Relaxed structures: Ibam SiSe2(010) on P63/mmc MoTe2(0001)

3 cells of SiSe2(010) on 10 of MoTe2(0001), with [100] along [1-100]; the film is strained by +2.2% and +1.0% in the plane and −2.3% along its normal. The learned potential PET-MAD placed the film on the substrate, for up to three pairs of terminations. DFT then relaxed up to 6 Å on each side of the interface, with the rest of the substrate held and the rest of the film rigid, and the same atoms of each slab alone.

The interface (40 Mo, 48 Se, 24 Si and 80 Te atoms), relaxed in r2SCAN+rVV10:
192
Lattice="0 6.1415 0 -17.7291 0 0 0 0 60.48" pbc="T T F"
Te -15.961 1.024 7.811
Te -12.415 1.024 7.811
Te -8.87 1.024 7.811
Te -5.324 1.024 7.811
Te -1.778 1.024 7.811
Te -14.188 4.094 7.811
Te -10.642 4.094 7.811
Te -7.097 4.094 7.811
Te -3.551 4.094 7.811
Te -0.005 4.094 7.811
Mo -14.19 2.048 9.601
Mo -10.644 2.048 9.601
Mo -7.099 2.048 9.601
Mo -3.553 2.048 9.601
Mo -0.007 2.048 9.601
Mo -15.963 5.119 9.601
Mo -12.417 5.119 9.601
Mo -8.871 5.119 9.601
Mo -5.326 5.119 9.601
Mo -1.78 5.119 9.601
Te -15.962 1.024 11.394
Te -12.416 1.024 11.394
Te -8.87 1.024 11.394
Te -5.325 1.024 11.394
Te -1.779 1.024 11.394
Te -14.189 4.094 11.394
Te -10.643 4.094 11.394
Te -7.098 4.094 11.394
Te -3.552 4.094 11.394
Te -0.006 4.094 11.394
Te -14.183 2.047 14.872
Te -10.637 2.047 14.872
Te -7.092 2.047 14.872
Te -3.546 2.047 14.872
Te 0 2.047 14.872
Te -15.956 5.118 14.872
Te -12.41 5.118 14.872
Te -8.865 5.118 14.872
Te -5.319 5.118 14.872
Te -1.773 5.118 14.872
Mo -15.956 1.024 16.668
Mo -12.41 1.024 16.668
Mo -8.865 1.024 16.668
Mo -5.319 1.024 16.668
Mo -1.773 1.024 16.668
Mo -14.183 4.094 16.668
Mo -10.637 4.094 16.668
Mo -7.092 4.094 16.668
Mo -3.546 4.094 16.668
Mo 0 4.094 16.668
Te -14.183 2.047 18.463
Te -10.637 2.047 18.463
Te -7.092 2.047 18.463
Te -3.546 2.047 18.463
Te 0 2.047 18.463
Te -15.956 5.118 18.463
Te -12.41 5.118 18.463
Te -8.865 5.118 18.463
Te -5.319 5.118 18.463
Te -1.773 5.118 18.463
Te -15.956 1.024 21.992
Te -12.41 1.024 21.992
Te -8.865 1.024 21.992
Te -5.319 1.024 21.992
Te -1.773 1.024 21.992
Te -14.183 4.094 21.992
Te -10.637 4.094 21.992
Te -7.092 4.094 21.992
Te -3.546 4.094 21.992
Te 0 4.094 21.992
Mo -14.183 2.047 23.787
Mo -10.637 2.047 23.787
Mo -7.092 2.047 23.787
Mo -3.546 2.047 23.787
Mo 0 2.047 23.787
Mo -15.956 5.118 23.787
Mo -12.41 5.118 23.787
Mo -8.865 5.118 23.787
Mo -5.319 5.118 23.787
Mo -1.773 5.118 23.787
Te -15.956 1.024 25.583
Te -12.41 1.024 25.583
Te -8.865 1.024 25.583
Te -5.319 1.024 25.583
Te -1.773 1.024 25.583
Te -14.183 4.094 25.583
Te -10.637 4.094 25.583
Te -7.092 4.094 25.583
Te -3.546 4.094 25.583
Te 0 4.094 25.583
Te -14.179 2.047 29.042
Te -10.625 2.05 29.047
Te -12.402 5.118 29.045
Te -17.723 2.045 29.052
Te -7.083 2.045 29.065
Te -3.541 2.05 29.06
Te -15.953 5.11 29.05
Te -8.85 5.115 29.059
Te -5.316 5.118 29.064
Te -1.767 5.118 29.057
Mo -15.946 1.016 30.839
Mo -12.405 1.028 30.831
Mo -1.763 1.024 30.847
Mo -14.175 4.093 30.84
Mo -10.63 4.098 30.842
Mo -8.863 1.019 30.851
Mo -5.31 1.021 30.858
Mo -17.724 4.089 30.85
Mo -7.083 4.09 30.862
Mo -3.539 4.102 30.851
Te -17.709 2.034 32.633
Te -14.176 2.044 32.624
Te -7.092 2.031 32.643
Te -10.642 2.055 32.628
Te -3.531 2.061 32.635
Te -15.947 5.107 32.637
Te -12.404 5.133 32.629
Te -8.862 5.11 32.649
Te -1.765 5.124 32.645
Te -5.309 5.116 32.656
Se -15.665 0.817 36.057
Se -9.677 0.774 36.143
Se -12.662 3.275 36.059
Se -3.843 0.727 36.236
Se -0.909 3.328 36.152
Se -6.751 3.375 36.24
Si -14.161 2.043 37.264
Si -11.202 2.026 37.294
Si -17.12 2.065 37.299
Si -5.297 2.049 37.4
Si -2.345 2.03 37.366
Si -8.247 2.068 37.367
Se -12.699 0.733 38.445
Se -0.828 0.749 38.5
Se -9.769 3.342 38.501
Se -15.618 3.351 38.452
Se -6.793 0.762 38.553
Se -3.8 3.333 38.554
Se -15.639 0.266 40.834
Se -9.729 0.266 40.834
Se -3.819 0.266 40.834
Se -12.684 3.825 40.834
Se -6.774 3.825 40.834
Se -0.865 3.825 40.834
Si -17.116 5.115 42.009
Si -14.16 5.119 42.01
Si -11.206 5.115 42.009
Si -8.25 5.119 42.01
Si -5.296 5.115 42.009
Si -2.341 5.119 42.01
Se -12.682 0.267 43.185
Se -6.772 0.267 43.185
Se -0.862 0.267 43.185
Se -15.637 3.826 43.186
Se -9.727 3.826 43.186
Se -3.818 3.826 43.186
Se -15.639 0.754 45.545
Se -9.729 0.754 45.545
Se -3.82 0.754 45.545
Se -12.684 3.337 45.544
Se -6.774 3.337 45.544
Se -0.864 3.337 45.544
Si -17.115 2.048 46.721
Si -14.161 2.044 46.72
Si -11.205 2.048 46.721
Si -8.251 2.044 46.72
Si -5.296 2.048 46.721
Si -2.341 2.044 46.72
Se -12.682 0.756 47.897
Se -6.772 0.756 47.897
Se -0.863 0.756 47.897
Se -15.637 3.338 47.896
Se -9.727 3.338 47.896
Se -3.817 3.338 47.896
Se -15.64 0.25 50.278
Se -9.731 0.25 50.278
Se -3.821 0.25 50.278
Se -12.685 3.842 50.279
Se -6.775 3.842 50.279
Se -0.866 3.842 50.279
Si -17.118 5.117 51.469
Si -14.161 5.118 51.468
Si -11.208 5.117 51.469
Si -8.251 5.118 51.468
Si -5.298 5.117 51.469
Si -2.341 5.118 51.468
Se -12.684 0.23 52.676
Se -6.774 0.23 52.676
Se -0.865 0.23 52.676
Se -15.637 3.865 52.677
Se -9.727 3.865 52.677
Se -3.817 3.865 52.677

The strained slab of Ibam SiSe2(010) alone (48 Se and 24 Si atoms), relaxed in r2SCAN+rVV10:
72
Lattice="0 6.1415 0 -17.7291 0 0 0 0 30.24" pbc="T T F"
Se -15.635 0.796 6.806
Se -9.725 0.795 6.807
Se -3.817 0.796 6.807
Se -12.682 3.302 6.809
Se -6.772 3.302 6.81
Se -0.863 3.302 6.81
Si -17.114 2.047 8.013
Si -14.158 2.048 8.015
Si -11.205 2.046 8.014
Si -8.248 2.047 8.016
Si -5.294 2.047 8.015
Si -2.339 2.048 8.015
Se -12.68 0.77 9.204
Se -6.77 0.77 9.205
Se -0.861 0.772 9.204
Se -15.636 3.321 9.206
Se -9.728 3.318 9.206
Se -3.817 3.32 9.207
Se -15.636 0.264 11.592
Se -9.726 0.264 11.592
Se -3.816 0.264 11.592
Se -12.681 3.823 11.592
Se -6.772 3.823 11.592
Se -0.862 3.823 11.592
Si -17.113 5.113 12.767
Si -14.157 5.117 12.768
Si -11.203 5.113 12.767
Si -8.248 5.117 12.768
Si -5.293 5.113 12.767
Si -2.338 5.117 12.768
Se -12.679 0.265 13.943
Se -6.769 0.265 13.943
Se -0.86 0.265 13.943
Se -15.634 3.824 13.944
Se -9.725 3.824 13.944
Se -3.815 3.824 13.944
Se -15.636 0.752 16.303
Se -9.726 0.752 16.303
Se -3.817 0.752 16.303
Se -12.681 3.335 16.302
Se -6.771 3.335 16.302
Se -0.862 3.335 16.302
Si -17.112 2.046 17.479
Si -14.158 2.042 17.478
Si -11.202 2.046 17.479
Si -8.248 2.042 17.478
Si -5.293 2.046 17.479
Si -2.339 2.042 17.478
Se -12.679 0.753 18.655
Se -6.77 0.753 18.655
Se -0.86 0.753 18.655
Se -15.634 3.336 18.654
Se -9.724 3.336 18.654
Se -3.815 3.336 18.654
Se -15.638 0.248 21.036
Se -9.728 0.248 21.036
Se -3.818 0.248 21.036
Se -12.682 3.84 21.036
Se -6.772 3.84 21.036
Se -0.863 3.84 21.036
Si -17.115 5.115 22.227
Si -14.158 5.116 22.226
Si -11.205 5.115 22.227
Si -8.248 5.116 22.226
Si -5.295 5.115 22.227
Si -2.338 5.116 22.226
Se -12.681 0.228 23.434
Se -6.772 0.228 23.434
Se -0.862 0.228 23.434
Se -15.634 3.863 23.434
Se -9.724 3.863 23.434
Se -3.815 3.863 23.434
